Relaxed surfaces of Ti3TaSiB7 (Cmcm)

Miller indices refer to the conventional cell with roughly a = 3.2 Å, b = 45.0 Å, c = 3.1 Å. A slab's termination, or an adsorbate's site, needn't be the most stable one. Unless it was free, the lattice is the bulk crystal's, which may come from another functional.

A (010) slab with Si2 beyond the crystal's formula (28 B, 6 Si, 4 Ta and 12 Ti atoms), relaxed in r2SCAN:
50
Lattice="3.0594 0 0 0 6.4678 0 0 0 38.6826" pbc="T T F"
Si 0.765 0 7.522
Si 2.295 1.575 8.735
Si 2.295 4.892 8.735
Ta 0.765 3.234 10.14
Ta 0.765 0 10.236
B 2.295 1.623 11.02
B 2.295 4.844 11.02
B 0.765 1.632 11.926
B 0.765 4.836 11.926
Ti 2.295 0 12.814
Ti 2.295 3.234 12.787
B 0.765 1.622 13.679
B 0.765 4.846 13.679
B 2.295 1.621 14.547
B 2.295 4.846 14.547
Ti 0.765 0 15.419
Ti 0.765 3.234 15.419
B 2.295 1.618 16.29
B 2.295 4.849 16.29
B 0.765 1.618 17.161
B 0.765 4.85 17.161
Ti 2.295 0 18.034
Ti 2.295 3.234 18.035
B 0.765 1.617 18.906
B 0.765 4.851 18.906
B 2.295 1.617 19.776
B 2.295 4.851 19.776
Ti 0.765 0 20.648
Ti 0.765 3.234 20.648
B 2.295 1.616 21.522
B 2.295 4.851 21.522
B 0.765 1.616 22.392
B 0.765 4.852 22.392
Ti 2.295 0 23.264
Ti 2.295 3.234 23.264
B 0.765 1.612 24.136
B 0.765 4.855 24.136
B 2.295 1.612 25.004
B 2.295 4.856 25.004
Ti 0.765 0 25.895
Ti 0.765 3.234 25.869
B 2.295 1.602 26.756
B 2.295 4.866 26.756
B 0.765 1.611 27.663
B 0.765 4.857 27.663
Ta 2.295 3.234 28.447
Ta 2.295 0 28.543
Si 0.765 1.658 29.948
Si 0.765 4.809 29.948
Si 2.295 3.234 31.161

A (010) slab (14 B, 2 Si, 2 Ta and 6 Ti atoms), relaxed in r2SCAN:
24
Lattice="3.0594 0 0 0 3.2339 0 0 0 36.1412" pbc="T T F"
Si 2.295 0 7.527
Ta 0.765 1.617 8.935
B 2.295 0 9.737
B 0.765 0 10.663
Ti 2.295 1.617 11.529
B 0.765 0 12.41
B 2.295 0 13.279
Ti 0.765 1.617 14.147
B 2.295 0 15.021
B 0.765 0 15.89
Ti 2.295 1.617 16.764
B 0.765 0 17.636
B 2.295 0 18.505
Ti 0.765 1.617 19.377
B 2.295 0 20.251
B 0.765 0 21.12
Ti 2.295 1.617 21.994
B 0.765 0 22.862
B 2.295 0 23.731
Ti 0.765 1.617 24.612
B 2.295 0 25.478
B 0.765 0 26.404
Ta 2.295 1.617 27.206
Si 0.765 0 28.614

A (010) slab with B14Ta2Ti6 beyond the crystal's formula (56 B, 6 Si, 8 Ta and 24 Ti atoms), relaxed in r2SCAN:
94
Lattice="4.4518 0 0 0.2467 4.4449 0 0 0 58.6531" pbc="T T F"
Si 3.926 0.556 7.602
Ta 1.7 0.556 8.915
Ta 4.049 2.778 8.916
B 1.824 2.778 9.715
B 3.926 0.556 9.781
B 2.869 1.673 10.645
B 0.778 3.884 10.645
Ti 0.644 1.662 11.516
Ti 3.003 3.894 11.516
B 2.874 1.668 12.402
B 0.773 3.888 12.402
B 3.926 0.556 13.267
B 1.824 2.778 13.268
Ti 1.7 0.556 14.139
Ti 4.049 2.778 14.139
B 3.926 0.556 15.012
B 1.824 2.778 15.013
B 2.875 1.667 15.881
B 0.772 3.889 15.881
Ti 0.648 1.666 16.756
Ti 2.999 3.891 16.756
B 2.875 1.667 17.628
B 0.772 3.889 17.628
B 3.926 0.556 18.498
B 1.824 2.778 18.498
Ti 1.7 0.556 19.37
Ti 4.049 2.778 19.37
B 3.926 0.556 20.244
B 1.824 2.778 20.244
B 2.875 1.667 21.114
B 0.772 3.889 21.114
Ti 0.649 1.667 21.986
Ti 2.999 3.89 21.986
B 2.875 1.667 22.861
B 0.772 3.889 22.861
B 3.926 0.556 23.725
B 1.824 2.778 23.725
Ti 1.7 0.556 24.612
Ti 4.049 2.778 24.613
B 3.926 0.556 25.479
B 1.824 2.778 25.48
B 2.875 1.667 26.361
B 0.772 3.889 26.361
Ta 0.649 1.667 27.257
Ta 2.998 3.889 27.257
Si 2.875 1.667 28.69
Si 0.772 3.889 28.69
Si 0.649 1.667 29.963
Si 2.998 3.889 29.963
Ta 2.875 1.667 31.396
Ta 0.772 3.889 31.396
B 0.649 1.667 32.292
B 2.998 3.889 32.292
B 1.7 0.556 33.173
B 4.049 2.778 33.174
Ti 3.926 0.556 34.041
Ti 1.824 2.778 34.041
B 1.7 0.556 34.928
B 4.049 2.778 34.928
B 0.649 1.667 35.792
B 2.998 3.889 35.792
Ti 2.875 1.667 36.667
Ti 0.772 3.889 36.667
B 0.649 1.667 37.539
B 2.998 3.889 37.539
B 1.7 0.556 38.409
B 4.049 2.778 38.409
Ti 3.926 0.556 39.283
Ti 1.824 2.778 39.283
B 1.7 0.556 40.155
B 4.049 2.778 40.155
B 0.649 1.667 41.025
B 2.998 3.889 41.025
Ti 2.876 1.668 41.897
Ti 0.771 3.888 41.897
B 0.649 1.667 42.772
B 2.998 3.889 42.772
B 1.7 0.556 43.641
B 4.049 2.778 43.641
Ti 3.926 0.556 44.514
Ti 1.824 2.778 44.514
B 1.7 0.556 45.385
B 4.049 2.778 45.386
B 0.65 1.666 46.251
B 2.997 3.89 46.251
Ti 2.88 1.671 47.137
Ti 0.767 3.885 47.137
B 0.654 1.661 48.008
B 2.993 3.895 48.008
B 1.7 0.556 48.938
B 4.049 2.778 48.872
Ta 3.926 0.556 49.738
Ta 1.824 2.778 49.738
Si 4.049 2.778 51.051
